Relaxed crystal structures

BaCaBiF7 (P21/c), relaxed in r2SCAN+rVV10:
{"group": "P2_1/c", "cell": {"a": 5.749, "b": 11.013, "c": 9.46, "beta": 91.43}, "sites": [["Ba", "4e", 0.2574, 0.1668, 0.4764], ["Ca", "4e", 0.2606, 0.6335, 0.7314], ["Bi", "4e", 0.2319, 0.5676, 0.3578], ["F", "4e", -0.0011, 0.7849, 0.757], ["F", "4e", -0.0201, 0.5253, 0.8426], ["F", "4e", 0.1507, 0.0193, 0.0908], ["F", "4e", 0.1746, 0.7259, 0.5103], ["F", "4e", 0.4362, 0.1142, 0.9171], ["F", "4e", 0.4959, 0.492, 0.1509], ["F", "4e", 0.4982, 0.7154, 0.2977]]}

TlBi2F7 (Cmmm), relaxed in r2SCAN+rVV10:
{"group": "Cmmm", "cell": {"a": 7.261, "b": 11.539, "c": 4.459}, "sites": [["Tl", "2a", 0, 0, 0], ["Bi", "4j", 0, 0.3033, 0.5], ["F", "2c", 0.5, 0, 0.5], ["F", "4i", 0, 0.2703, 0], ["F", "8q", 0.1877, 0.1411, 0.5]]}

TlBi2F7 (P21/c), relaxed in r2SCAN+rVV10:
{"group": "P2_1/c", "cell": {"a": 5.563, "b": 12.333, "c": 9.573, "beta": 89.86}, "sites": [["Tl", "4e", 0.25, 0.1655, 0.4672], ["Bi", "4e", 0.2751, 0.6392, 0.7332], ["Bi", "4e", 0.231, 0.5653, 0.3366], ["F", "4e", 0.0053, 0.8007, 0.7609], ["F", "4e", -0.0344, 0.5115, 0.8359], ["F", "4e", 0.1748, -0.0002, 0.0933], ["F", "4e", 0.2012, 0.7089, 0.5269], ["F", "4e", 0.3868, 0.1199, 0.8789], ["F", "4e", 0.5078, 0.504, 0.1707], ["F", "4e", 0.4845, 0.7038, 0.2741]]}

TlBi2F7 (P21/c), relaxed in r2SCAN:
{"group": "P2_1/c", "cell": {"a": 6.4, "b": 11.203, "c": 9.292, "beta": 86.61}, "sites": [["Tl", "4e", 0.2574, 0.1494, 0.4657], ["Bi", "4e", 0.2258, 0.6775, 0.6958], ["Bi", "4e", 0.274, 0.5236, 0.3479], ["F", "4e", -0.1445, 0.6541, 0.7262], ["F", "4e", -0.1203, 0.3932, 0.8342], ["F", "4e", 0.1322, 0.003, 0.1084], ["F", "4e", 0.1418, 0.7126, 0.4654], ["F", "4e", 0.5054, 0.1244, 0.9565], ["F", "4e", 0.5383, 0.4499, 0.1877], ["F", "4e", 0.4741, 0.6844, 0.254]]}

TlBi2F7 (P21/c), relaxed in r2SCAN+rVV10:
{"group": "P2_1/c", "cell": {"a": 6.351, "b": 11.019, "c": 9.156, "beta": 85.81}, "sites": [["Tl", "4e", 0.2493, 0.1388, 0.4695], ["Bi", "4e", 0.2295, 0.6878, 0.6983], ["Bi", "4e", 0.2694, 0.5164, 0.3533], ["F", "4e", -0.1479, 0.6647, 0.7199], ["F", "4e", -0.1297, 0.4017, 0.8423], ["F", "4e", 0.1258, 0.0029, 0.1092], ["F", "4e", 0.1424, 0.7157, 0.4495], ["F", "4e", 0.504, 0.1263, 0.962], ["F", "4e", 0.5485, 0.4394, 0.1847], ["F", "4e", 0.4804, 0.6791, 0.2493]]}

K2BiF5 (Pnma), relaxed in r2SCAN+rVV10:
{"group": "Pnma", "cell": {"a": 10.931, "b": 7.476, "c": 6.58}, "sites": [["K", "8d", 0.1686, 0.0044, 0.0138], ["Bi", "4c", 0.0411, 0.25, 0.5736], ["F", "4c", 0.1723, 0.25, 0.3219], ["F", "4c", 0.2215, 0.25, 0.7317], ["F", "4c", 0.4936, 0.25, 0.5873], ["F", "8d", 0.0928, 0.5427, 0.6257]]}

BaBiF5 (C2/c), relaxed in r2SCAN+rVV10:
{"group": "C2/c", "cell": {"a": 4.486, "b": 16.417, "c": 5.926, "beta": 92.26}, "sites": [["Ba", "4e", 0, 0.1748, 0.25], ["Bi", "4e", 0, 0.424, 0.25], ["F", "4e", 0, 0.8743, 0.25], ["F", "8f", 0.0093, 0.312, 0.0014], ["F", "8f", 0.2357, 0.4636, 0.5986]]}

BaBiF5 (P21/c), relaxed in r2SCAN+rVV10:
{"group": "P2_1/c", "cell": {"a": 5.648, "b": 12.261, "c": 6.434, "beta": 92.02}, "sites": [["Ba", "4e", 0.7867, 0.1272, 0.5156], ["Bi", "4e", 0.259, 0.1098, 1.0826], ["F", "4e", 0.0627, 0.2516, 0.2613], ["F", "4e", 0.5718, 0.2075, 0.1767], ["F", "4e", 0.3076, 0.0865, 0.4227], ["F", "4e", 0.0553, -0.0056, 0.7969], ["F", "4e", 0.5793, 0.0565, 0.8558]]}

LaBiF6 (Amm2), relaxed in r2SCAN+rVV10:
{"group": "Amm2", "cell": {"a": 7.27, "b": 3.903, "c": 7.659}, "sites": [["La", "2a", 0, 0, 0], ["Bi", "2b", 0.5, 0, 0.4475], ["F", "2a", 0, 0, 0.6872], ["F", "2b", 0.5, 0, 0.7385], ["F", "4c", 0.1779, 0, 0.3766], ["F", "4c", 0.3294, 0, 0.0485]]}

LiBiF4 (I41/a), relaxed in r2SCAN+rVV10:
{"group": "I4_1/a", "origin": 2, "cell": {"a": 5.234, "c": 11.213}, "sites": [["Li", "4a", 0, 0.25, 0.125], ["Bi", "4b", 0, 0.25, 0.625], ["F", "16f", 0.1573, 0.0229, 0.7947]]}
